Relaxed structures: P63/mmc AuSn(10-10) on P6/mmm SrPd5(10-10)

1 cell of AuSn(10-10) on 1 of SrPd5(10-10), with [1-210] along [0001]; the film is strained by +1.3% and −3.5% in the plane and +0.9% along its normal. The learned potential PET-MAD placed the film on the substrate, for up to three pairs of terminations. DFT then relaxed up to 6 Å on each side of the interface, with the rest of the substrate held and the rest of the film rigid, and the same atoms of each slab alone.

The interface (8 Au, 15 Pd, 8 Sn and 3 Sr atoms), relaxed in r2SCAN+rVV10:
34
Lattice="4.3904 0 0 0 5.3874 0 0 0 40.32" pbc="T T F"
Pd 2.195 5.386 6.698
Sr 0.002 2.695 6.842
Pd 0.001 5.387 8.25
Pd 2.196 1.347 9.025
Pd 2.197 4.037 9.023
Pd 0.001 2.694 9.839
Sr 0.003 0.002 11.362
Pd 2.194 2.692 11.356
Pd 0 2.694 12.898
Pd 2.195 1.347 13.676
Pd 2.195 4.04 13.676
Pd 0.001 0 14.43
Pd 2.197 0.002 15.981
Sr 0.002 2.693 16.061
Pd 0.002 5.384 17.364
Pd 2.198 1.357 18.417
Pd 2.198 4.037 18.415
Pd 0.004 2.709 19.655
Sn 0.006 0.018 19.888
Au 2.202 1.376 21.266
Au 2.201 4.051 21.264
Sn 0.007 2.713 22.52
Sn 2.2 0.02 23.722
Au 0.006 1.361 25.005
Au 0.005 4.066 25.004
Sn 2.2 2.713 26.257
Sn 0.005 0.02 27.52
Au 2.2 1.367 28.783
Au 2.2 4.06 28.783
Sn 0.005 2.714 29.95
Sn 2.215 0.02 31.356
Au 0.02 1.359 32.482
Au 0.019 4.066 32.487
Sn 2.215 2.709 33.647

The strained slab of P63/mmc AuSn(10-10) alone (8 Au and 8 Sn atoms), relaxed in r2SCAN+rVV10:
16
Lattice="4.3904 0 0 0 5.3874 0 0 0 26.88" pbc="T T F"
Sn 0.022 0.016 6.673
Au 2.218 1.369 7.838
Au 2.217 4.051 7.845
Sn 0.021 2.709 8.967
Sn 2.202 0.016 10.357
Au 0.008 1.373 11.539
Au 0.007 4.05 11.549
Sn 2.202 2.712 12.796
Sn 0.007 0.018 14.059
Au 2.202 1.365 15.322
Au 2.202 4.059 15.322
Sn 0.007 2.713 16.489
Sn 2.216 0.019 17.895
Au 0.021 1.357 19.021
Au 0.021 4.065 19.026
Sn 2.217 2.708 20.186

The interface (8 Au, 15 Pd, 8 Sn and 3 Sr atoms), relaxed in r2SCAN+rVV10:
34
Lattice="4.3904 0 0 0 5.3874 0 0 0 40.32" pbc="T T F"
Pd 0.001 5.384 6.513
Pd 2.197 1.328 7.111
Pd 2.198 4.053 7.106
Pd 0.002 2.691 7.742
Sr 4.385 0 9.432
Pd 2.195 2.693 9.422
Pd 0.001 2.692 10.972
Pd 2.195 1.347 11.74
Pd 2.195 4.04 11.74
Pd 0 0 12.517
Pd 2.196 0.001 14.065
Sr 0.013 2.696 14.058
Pd 0 0.004 15.557
Pd 2.195 1.349 16.416
Pd 2.195 4.045 16.415
Pd 0.001 2.7 17.197
Sr 4.368 0.005 18.539
Pd 2.198 2.697 18.806
Sn 0.007 2.699 20.346
Au 2.203 1.337 21.446
Au 2.203 4.075 21.428
Sn 0.008 0.009 22.653
Sn 2.203 2.708 23.96
Au 0.007 1.359 25.184
Au 0.007 4.055 25.182
Sn 2.203 0.014 26.422
Sn 0.007 2.708 27.685
Au 2.203 1.361 28.948
Au 2.203 4.054 28.948
Sn 0.008 0.015 30.115
Sn 2.217 2.708 31.52
Au 0.022 4.047 32.647
Au 0.022 1.367 32.652
Sn 2.218 0.009 33.812

The slab of P6/mmm SrPd5(10-10) alone (15 Pd and 3 Sr atoms), relaxed in r2SCAN+rVV10:
18
Lattice="4.3904 0 0 0 5.3874 0 0 0 25.6" pbc="T T F"
Pd 0.001 5.384 6.695
Pd 2.197 1.328 7.293
Pd 2.198 4.053 7.289
Pd 0.002 2.691 7.924
Sr 4.385 0 9.614
Pd 2.195 2.693 9.604
Pd 0.001 2.692 11.154
Pd 2.195 1.347 11.922
Pd 2.195 4.04 11.922
Pd 0 0 12.699
Pd 2.195 0 14.247
Sr 0 2.694 14.243
Pd 0 0 15.731
Pd 2.195 1.349 16.579
Pd 2.195 4.038 16.579
Pd 0 2.694 17.361
Sr 4.388 0 18.737
Pd 2.195 2.694 18.92
